Relaxed surfaces of MgCdSn2As4 (I-4)

Miller indices refer to the conventional cell with roughly a = 6.2 Å, c = 12.1 Å. A slab's termination, or an adsorbate's site, needn't be the most stable one. Unless it was free, the lattice is the bulk crystal's, which may come from another functional.

A (116) slab (24 As, 6 Cd, 6 Mg and 12 Sn atoms), relaxed in r2SCAN+rVV10 with the first 16 atoms held:
48
Lattice="8.6176 0 0 0 14.2319 0 0 0 23.8698" pbc="T T F"
As 0.022 3.837 10.835
As 4.287 3.829 10.839
As 2.159 10.913 10.814
As 6.459 10.954 10.795
Mg 0 6.405 11.272
Sn 4.309 6.405 11.272
Cd 2.154 13.521 11.272
Sn 6.463 13.521 11.272
As 2.15 7.04 12.598
As 6.468 7 12.617
As 8.595 14.147 12.642
As 4.331 14.155 12.638
Sn 0 2.491 13.074
Mg 4.309 2.491 13.074
Sn 2.154 9.607 13.074
Cd 6.463 9.607 13.074
As 1.295 4.368 7.047
As 7.451 4.423 7.104
As 0.851 11.512 7.074
As 3.297 11.553 7.151
Cd 2.202 6.611 7.999
Mg 8.582 13.773 7.969
Sn 6.764 6.673 8.128
Sn 4 13.79 8.192
As 6.333 0.548 8.893
As 4.443 7.655 8.891
As 1.95 0.805 9.027
As 0.163 7.899 9.082
Cd 6.477 3.249 9.418
Sn 2.105 3.385 9.412
Mg 4.266 10.324 9.382
Sn 0.048 10.508 9.412
As 6.443 3.237 14.336
As 2.162 3.046 14.437
As 4.305 10.296 14.415
As 0.01 10.14 14.467
Cd 2.269 5.662 15.01
Sn 6.382 5.823 14.995
Mg 8.521 12.731 15.004
Sn 4.35 12.898 14.978
Cd 6.783 1.297 16.016
Mg 3.888 8.433 16.161
Sn 1.186 1.446 16.324
Sn 0.949 8.436 16.257
As 2.169 13.337 16.342
As 8.55 6.125 16.409
As 6.395 13.083 16.542
As 4.389 5.995 16.587

A (323) slab (28 As, 7 Cd, 7 Mg and 14 Sn atoms), relaxed in r2SCAN+rVV10 with the first 22 atoms held:
56
Lattice="11.3262 0 0 -4.6214 12.5535 0 0 0 25.0855" pbc="T T F"
As 4.04 3.795 10.507
Cd 0.894 7.59 10.689
As 0.031 5.095 10.882
Mg -3.13 8.933 11.077
As 7.342 6.478 11.246
Sn 4.172 10.276 11.466
As 3.34 7.81 11.676
Sn 0.148 11.619 11.855
As -0.73 9.167 12.062
Cd 0.746 0.408 12.244
As 6.588 10.466 12.437
Mg 8.048 1.751 12.632
As 2.572 11.849 12.801
Sn 4.024 3.094 13.021
As 3.192 0.628 13.231
Sn 0 4.437 13.41
As 10.448 1.985 13.617
Cd 7.302 5.78 13.799
As 6.44 3.285 13.992
Mg 3.278 7.123 14.187
As 2.424 4.667 14.356
Sn -0.746 8.465 14.576
As 8.205 5.806 7.513
As 5.807 6.44 7.653
As 0.953 7.736 7.951
Sn -1.556 7.921 7.951
Sn -2.103 12.292 7.959
Cd 5.858 9.016 8.179
Sn 9.79 0.806 8.343
Mg 1.636 10.169 8.535
As -3.029 9.872 8.61
As 4.15 10.871 8.908
As 0.212 12.206 9.304
As 0.819 0.907 9.644
Cd 5.805 2.057 9.652
Mg 1.57 3.311 9.902
Sn 8.869 4.835 9.94
As 8.323 2.285 10.079
Sn 4.998 6.264 10.218
As -1.562 5.937 14.819
Sn 6.524 9.738 14.993
Cd 2.251 10.678 15.122
As 5.571 7.306 15.161
As 4.568 0.036 15.381
As 1.513 8.322 15.803
Sn 10.186 1.067 16.091
As -2.525 9.551 16.212
As 4.721 11.151 16.248
Sn 5.972 2.183 16.294
Cd 2.263 3.155 16.499
Mg -2.34 12.126 16.52
Mg 8.89 4.476 16.76
Sn 6.247 5.642 17.016
As 8.284 2.107 17.584
As 0.878 1.374 17.694
As 4.537 3.832 17.757

A (101) slab (12 As, 3 Cd, 3 Mg and 6 Sn atoms), relaxed in r2SCAN+rVV10 with the first 10 atoms held:
24
Lattice="6.0936 0 0 -3.0468 6.6886 0 0 0 29.9728" pbc="T T F"
Cd 3.047 2.65 11.934
As 4.589 0.61 12.615
Sn 0 5.301 13.29
As 1.511 3.289 13.993
Sn 0 1.262 14.646
As -1.542 5.922 15.305
Mg 3.047 3.913 16.002
As 4.583 1.918 16.671
Cd 0 6.563 17.358
As 1.542 4.522 18.039
As 3.956 4.051 7.571
As 2.115 5.6 8.265
Sn 3.56 1.653 8.59
Sn 0.079 4.147 9.215
As 1.353 1.954 9.912
Mg 3.014 6.549 10.527
As -1.462 4.696 11.305
Sn 0.025 2.503 18.669
As 1.523 0.498 19.498
Sn 2.967 5.208 20.108
As 4.464 3.087 20.678
Mg 3.416 0.799 21.229
Cd 0.164 4.242 21.994
As 1.982 5.872 22.461

A (305) slab (56 As, 14 Cd, 14 Mg and 28 Sn atoms), relaxed in r2SCAN+rVV10 with the first 42 atoms held:
112
Lattice="12.1871 0 0 -3.0468 23.4768 0 0 0 25.1984" pbc="T T F"
As 1.542 19.645 10.668
As 7.636 19.645 10.668
Sn 0 17.546 10.863
Sn 6.094 17.546 10.863
As 1.511 15.426 11.082
As 7.604 15.426 11.082
Sn 0 13.303 11.25
Sn 6.094 13.303 11.25
As 1.505 11.177 11.422
As 7.598 11.177 11.422
Mg 0 9.061 11.636
Mg 6.094 9.061 11.636
As 1.536 6.966 11.826
As 7.63 6.966 11.826
Cd 0 4.819 12.022
Cd 6.094 4.819 12.022
As 1.542 2.676 12.214
As 7.636 2.676 12.214
Sn 0 0.576 12.409
Sn 6.094 0.576 12.409
As -1.536 21.934 12.628
As 4.558 21.934 12.628
Sn 3.047 19.811 12.795
Sn 9.14 19.811 12.795
As -1.542 17.684 12.967
As 4.551 17.684 12.967
Mg 3.047 15.569 13.181
Mg 9.14 15.569 13.181
As -1.511 13.473 13.372
As 4.583 13.473 13.372
Cd 3.047 11.326 13.568
Cd 9.14 11.326 13.568
As 4.589 9.183 13.759
As 10.683 9.183 13.759
Sn 3.047 7.084 13.954
Sn 9.14 7.084 13.954
As 4.558 4.964 14.173
As 10.651 4.964 14.173
Sn 3.047 2.842 14.341
Sn 9.14 2.842 14.341
As 4.551 0.715 14.513
As 10.645 0.715 14.513
As 1.74 6.642 7.48
As 7.748 6.767 7.485
As 6.769 11.693 7.581
As 1.549 2.448 7.732
As 7.693 2.469 7.748
Cd 6.442 9.058 7.961
As -1.344 21.726 7.97
As 4.779 21.724 7.973
Cd 0.61 8.944 8.197
Sn 0.344 4.638 8.359
Sn 6.474 4.662 8.358
As 5.035 17.493 8.489
Sn 0.41 0.277 8.634
Sn 6.545 0.287 8.64
As -1.122 17.492 8.555
As 4.873 12.784 8.85
As -1.329 13.189 8.948
Mg -2.536 19.602 8.97
Mg 3.558 19.607 8.958
Sn 2.773 10.896 9.074
Sn 8.918 11.457 9.244
Cd 9.612 15.489 9.333
Cd 3.373 15.763 9.303
As 10.529 9.26 9.495
As 4.46 8.955 9.649
Sn 3.099 6.805 9.742
Sn 9.183 7.026 9.684
As 4.47 4.597 9.921
As 10.527 4.767 9.915
Mg 2.973 2.462 10.015
Mg 9.099 2.561 10.035
As 4.561 0.411 10.284
As 10.635 0.46 10.297
Cd -0.109 21.729 10.372
Cd 6.001 21.746 10.386
Mg -0.069 22.1 14.839
Mg 6.014 22.123 14.838
As 1.482 19.94 14.911
As 7.609 19.991 14.93
Cd -0.071 17.796 15.185
Cd 6.011 17.901 15.185
As 1.428 15.588 15.26
As 7.59 15.762 15.281
Sn 0.006 13.362 15.52
Sn 6.168 13.582 15.457
As 7.505 11.418 15.632
As 1.337 11.138 15.797
Mg 0.449 4.908 15.897
Mg 6.599 5.023 15.936
Sn -0.236 8.899 15.96
Sn 5.775 9.48 16.125
Cd 0.542 0.771 16.18
Cd 6.611 0.867 16.195
As 1.707 7.179 16.244
As 7.851 7.609 16.293
As 1.917 2.937 16.646
Sn -2.581 20.032 16.575
Sn 3.467 20.107 16.555
As 8.02 3.023 16.66
Sn 9.521 15.68 16.944
Sn 3.392 15.759 16.873
Mg 3.607 11.446 16.975
Mg 9.464 11.269 17.24
As -1.311 22.085 17.19
As 4.75 22.153 17.177
As 4.596 17.948 17.525
As 9.785 8.601 17.617
As -1.446 17.876 17.551
As -1.393 13.565 17.745
As 4.757 13.714 17.682

A (114) slab (20 As, 5 Cd, 5 Mg and 10 Sn atoms), relaxed in r2SCAN+rVV10 with the first 16 atoms held:
40
Lattice="8.6176 0 0 4.3088 10.4746 0 0 0 25.4021" pbc="T T F"
As 10.768 7.784 10.837
As 6.468 7.747 10.862
Cd 6.463 10.395 10.864
Sn 10.772 10.395 10.864
As 4.331 0.78 12.101
As 8.595 0.773 12.106
Mg 4.309 3.385 12.089
Sn 8.618 3.385 12.089
As 2.159 4.203 13.311
As 6.459 4.239 13.286
Sn 6.463 6.85 13.313
Cd 10.772 6.85 13.313
Mg 4.309 10.314 14.538
Sn 8.618 10.314 14.538
As 4.331 7.71 14.55
As 8.595 7.702 14.555
As 5.134 7.668 7.134
As 7.581 7.736 7.198
Mg 4.347 10.057 7.728
Sn 2.118 3.797 7.924
Sn 8.223 10.127 7.863
As 6.32 0.714 8.321
As 1.955 1.156 8.45
Cd 6.351 3.349 8.938
As 8.684 4.281 9.616
Sn 4.374 6.938 9.593
Mg 8.556 6.893 9.599
As 4.087 4.337 9.676
As 2.13 0.856 15.623
Sn 2.347 3.492 15.826
As 6.411 0.591 15.942
Cd 6.796 3.653 15.868
Sn 4.319 6.513 16.948
Mg 8.046 6.797 16.925
As 4.524 3.939 17.191
As 9.123 4.374 17.475
Cd 6.26 9.601 17.473
Sn 11.084 9.161 17.708
As 10.443 6.545 18.155
As 6.135 7.385 18.624
